Relaxed surfaces of Fe5Ga2Al (I4/mmm)

Miller indices refer to the conventional cell with roughly a = 4.2 Å, c = 10.8 Å. A slab's termination, or an adsorbate's site, needn't be the most stable one. Unless it was free, the lattice is the bulk crystal's, which may come from another functional.

A (114) slab (6 Al, 30 Fe and 12 Ga atoms, net moment 75.7 μB), relaxed in r2SCAN:
48
Lattice="6.1443 0 0 3.0721 8.1362 0 0 0 24.294" pbc="T T F"
Ga 6.144 1.756 6.904
Ga 3.072 1.73 6.954
Al 3.072 5.82 6.962
Fe 1.6 3.745 7.248
Fe 4.544 3.745 7.248
Fe 6.144 5.772 7.163
Fe 4.631 7.863 7.17
Fe 7.658 7.863 7.17
Fe 1.537 1.381 9.078
Fe 4.607 1.381 9.078
Fe 4.597 5.446 9.052
Fe 7.691 5.446 9.052
Fe 3.072 3.34 9.226
Al 6.144 3.405 9.168
Ga 3.072 7.535 9.179
Ga 6.144 7.474 9.152
Al 3.072 1.208 11.107
Fe 6.144 1.213 11.093
Ga 3.072 5.211 11.062
Fe 1.529 3.226 11.181
Fe 4.616 3.226 11.181
Ga 6.144 5.306 11.15
Fe 4.595 7.309 11.197
Fe 7.694 7.309 11.197
Fe 1.55 0.859 13.097
Fe 4.595 0.859 13.097
Ga 6.144 2.862 13.144
Fe 4.616 4.943 13.113
Fe 7.673 4.943 13.113
Ga 3.072 2.957 13.232
Al 3.072 6.961 13.187
Fe 6.144 6.955 13.201
Ga 3.072 0.633 15.115
Ga 6.144 0.694 15.142
Fe 3.072 4.828 15.068
Al 6.144 4.764 15.126
Fe 1.547 2.723 15.242
Fe 4.597 2.723 15.242
Fe 4.607 6.787 15.216
Fe 7.681 6.787 15.216
Fe 4.544 4.424 17.046
Fe 7.745 4.424 17.046
Fe 1.513 0.305 17.124
Fe 4.631 0.305 17.124
Fe 6.144 2.396 17.131
Al 3.072 2.348 17.332
Ga 3.072 6.438 17.34
Ga 6.144 6.413 17.39

A (112) slab (10 Al, 50 Fe and 20 Ga atoms, net moment 126 μB), relaxed in r2SCAN:
80
Lattice="6.1443 0 0 0 12.3099 0 0 0 27.4504" pbc="T T F"
Al 3.072 11.579 7.356
Fe 0 11.664 7.446
Fe 1.497 9.815 8.026
Fe 4.648 9.815 8.026
Ga 3.072 1.824 8.063
Fe 1.75 3.886 8.122
Fe 4.394 3.886 8.122
Ga 0 7.88 8.104
Ga 3.072 7.963 8.117
Ga 0 2.003 8.154
Fe 1.581 6.254 9.034
Fe 4.564 6.254 9.034
Fe 1.502 0.192 9.115
Fe 4.642 0.192 9.115
Al 0 4.445 9.866
Al 0 10.61 9.891
Fe 3.072 10.608 9.886
Fe 3.072 4.487 10.002
Fe 1.593 2.528 10.295
Fe 4.551 2.528 10.295
Fe 1.586 8.689 10.28
Fe 4.558 8.689 10.28
Ga 3.072 0.646 11.041
Ga 0 0.77 11.114
Ga 3.072 6.815 11.084
Ga 0 6.917 11.053
Fe 1.508 5.008 11.808
Fe 4.636 5.008 11.808
Fe 1.549 11.143 11.775
Fe 4.595 11.143 11.775
Fe 0 3.07 12.33
Al 3.072 3.081 12.337
Fe 0 9.234 12.304
Al 3.072 9.221 12.35
Fe 1.537 1.188 13.088
Fe 4.607 1.188 13.088
Fe 1.497 7.353 13.088
Fe 4.648 7.353 13.088
Ga 0 5.322 13.725
Ga 3.072 5.475 13.725
Ga 0 11.499 13.685
Ga 3.072 11.609 13.765
Fe 1.575 3.445 14.363
Fe 4.569 3.445 14.363
Fe 1.535 9.61 14.363
Fe 4.609 9.61 14.363
Al 0 1.577 15.101
Fe 3.072 1.563 15.146
Al 0 7.717 15.114
Fe 3.072 7.728 15.12
Fe 1.564 5.79 15.642
Fe 4.58 5.79 15.642
Fe 1.523 11.965 15.675
Fe 4.621 11.965 15.675
Ga 3.072 10.027 16.336
Ga 3.072 3.881 16.397
Ga 0 3.983 16.367
Ga 0 10.151 16.409
Fe 1.486 2.108 17.171
Fe 4.658 2.108 17.171
Fe 1.479 8.27 17.156
Fe 4.665 8.27 17.156
Fe 0 6.311 17.448
Fe 0 0.19 17.564
Al 3.072 0.187 17.559
Al 3.072 6.352 17.584
Fe 1.57 10.606 18.336
Fe 4.574 10.606 18.336
Fe 1.491 4.543 18.417
Fe 4.653 4.543 18.417
Ga 0 2.835 19.334
Ga 3.072 2.918 19.347
Fe 1.322 6.911 19.328
Fe 4.822 6.911 19.328
Ga 3.072 8.795 19.297
Fe 1.575 0.983 19.424
Fe 4.569 0.983 19.424
Ga 0 8.974 19.388
Fe 3.072 11.444 20.004
Al 0 11.529 20.094

A (116) slab (7 Al, 35 Fe and 14 Ga atoms, net moment 89.9 μB), relaxed in r2SCAN:
56
Lattice="6.1443 0 0 0 10.6484 0 0 0 25.0083" pbc="T T F"
Ga 0 1.393 7.077
Fe 1.799 3.046 7.76
Fe 4.345 3.046 7.76
Al 3.072 5.326 7.756
Fe 0 5.15 7.998
Fe 1.447 7.232 8.339
Fe 4.698 7.232 8.339
Ga 3.072 9.169 8.388
Ga 0 9.339 8.423
Fe 1.651 0.584 8.834
Fe 4.493 0.584 8.834
Al 0 2.514 9.505
Fe 3.072 2.395 9.634
Fe 1.578 4.567 9.74
Fe 4.567 4.567 9.74
Ga 0 6.542 10.26
Ga 3.072 6.663 10.257
Fe 1.487 8.642 10.504
Fe 4.657 8.642 10.504
Fe 0 0.006 10.838
Al 3.072 10.643 10.88
Fe 1.487 1.975 11.441
Fe 4.657 1.975 11.441
Ga 3.072 3.974 11.686
Ga 0 4.101 11.742
Fe 1.566 6.016 12.221
Fe 4.578 6.016 12.221
Al 0 8.002 12.504
Fe 3.072 8.002 12.504
Fe 1.566 9.988 12.787
Fe 4.578 9.988 12.787
Ga 0 1.254 13.266
Ga 3.072 1.38 13.322
Fe 1.487 3.38 13.567
Fe 4.657 3.38 13.567
Al 3.072 5.36 14.129
Fe 0 5.349 14.17
Fe 1.487 7.361 14.504
Fe 4.657 7.361 14.504
Ga 0 9.462 14.749
Ga 3.072 9.341 14.751
Fe 1.578 0.788 15.269
Fe 4.567 0.788 15.269
Fe 3.072 2.96 15.374
Al 0 2.841 15.503
Fe 1.651 4.771 16.174
Fe 4.493 4.771 16.174
Ga 0 6.664 16.585
Ga 3.072 6.835 16.62
Fe 1.447 8.771 16.669
Fe 4.698 8.771 16.669
Fe 0 0.205 17.01
Fe 1.799 2.309 17.248
Fe 4.345 2.309 17.248
Al 3.072 0.029 17.253
Ga 0 3.962 17.932
